Relaxed surfaces of MoOsRe2 (Pmm2)

Miller indices refer to the conventional cell with roughly a = 2.8 Å, b = 4.4 Å, c = 4.8 Å. A slab's termination, or an adsorbate's site, needn't be the most stable one. Unless it was free, the lattice is the bulk crystal's, which may come from another functional.

A (010) slab (4 Mo, 4 Os and 8 Re atoms), relaxed in r2SCAN with the first 8 atoms held:
16
Lattice="2.76 0 0 0 4.7813 0 0 0 30.2246" pbc="T T F"
Re 1.38 0.792 11.76
Re 0 3.171 11.76
Mo 0 0.005 13.995
Os 1.38 2.408 13.995
Re 1.38 0.792 16.23
Re 0 3.171 16.23
Mo 0 0.005 18.465
Os 1.38 2.408 18.465
Re 1.38 0.812 7.308
Re 0 3.196 7.396
Mo 0 0.013 9.447
Os 1.38 2.405 9.475
Re 0 3.166 20.747
Re 1.38 0.77 20.767
Os 1.38 2.374 22.818
Mo 0 4.769 22.904

A (001) slab (3 Mo, 3 Os and 6 Re atoms), relaxed in r2SCAN with the first 4 atoms held:
12
Lattice="2.76 0 0 0 4.4699 0 0 0 27.3088" pbc="T T F"
Re 0 2.235 12.071
Os 1.38 0 12.834
Re 1.38 2.235 14.451
Mo 0 0 15.237
Re 0 2.235 7.444
Os 1.38 0 8.033
Re 1.38 2.235 9.67
Mo 0 0 10.42
Re 0 2.235 16.869
Os 1.38 0 17.642
Re 1.38 2.235 19.236
Mo 0 0 19.906

A (101) slab (7 Mo, 7 Os and 14 Re atoms), relaxed in r2SCAN with the first 12 atoms held:
28
Lattice="4.4699 0 0 0 5.5207 0 0 0 29.7361" pbc="T T F"
Mo 0 1.377 12.077
Os 0 4.126 12.071
Re 2.235 0.006 12.879
Re 2.235 2.776 12.885
Os 0 2.746 14.461
Mo 0 5.518 14.468
Re 2.235 1.396 15.275
Re 2.235 4.147 15.269
Os 0 1.367 16.851
Mo 0 4.138 16.858
Re 2.235 0.016 17.665
Re 2.235 2.767 17.66
Mo 0 4.164 7.342
Os 0 1.386 7.431
Re 2.235 2.769 8.075
Re 2.235 5.508 8.154
Mo 0 2.769 9.668
Os 0 5.474 9.66
Re 2.235 1.379 10.463
Re 2.235 4.139 10.497
Mo 0 2.764 19.262
Os 0 5.517 19.282
Re 2.235 4.163 20.04
Re 2.235 1.391 20.067
Mo 0 1.34 21.678
Os 0 4.122 21.656
Re 2.235 2.796 22.267
Re 2.235 5.506 22.307

A (100) slab (6 Mo, 6 Os and 12 Re atoms), relaxed in r2SCAN with the first 8 atoms held:
24
Lattice="4.4699 0 0 0 4.7813 0 0 0 29.7601" pbc="T T F"
Re 2.235 1.61 12.81
Mo 0 4.777 12.81
Os 0 2.373 14.19
Re 2.235 3.99 14.19
Re 2.235 1.61 15.57
Mo 0 4.777 15.57
Os 0 2.373 16.95
Re 2.235 3.99 16.95
Mo 0 0.032 7.397
Re 2.235 1.546 7.496
Os 0 2.313 8.587
Re 2.235 4.038 8.583
Mo 0 0.009 10.014
Re 2.235 1.595 10.043
Os 0 2.384 11.406
Re 2.235 3.979 11.412
Re 2.235 1.605 18.34
Mo 0 4.778 18.349
Os 0 2.377 19.722
Re 2.235 3.975 19.732
Re 2.235 1.594 21.105
Mo 0 0.035 21.176
Re 2.235 3.791 22.329
Os 0 2.588 22.36
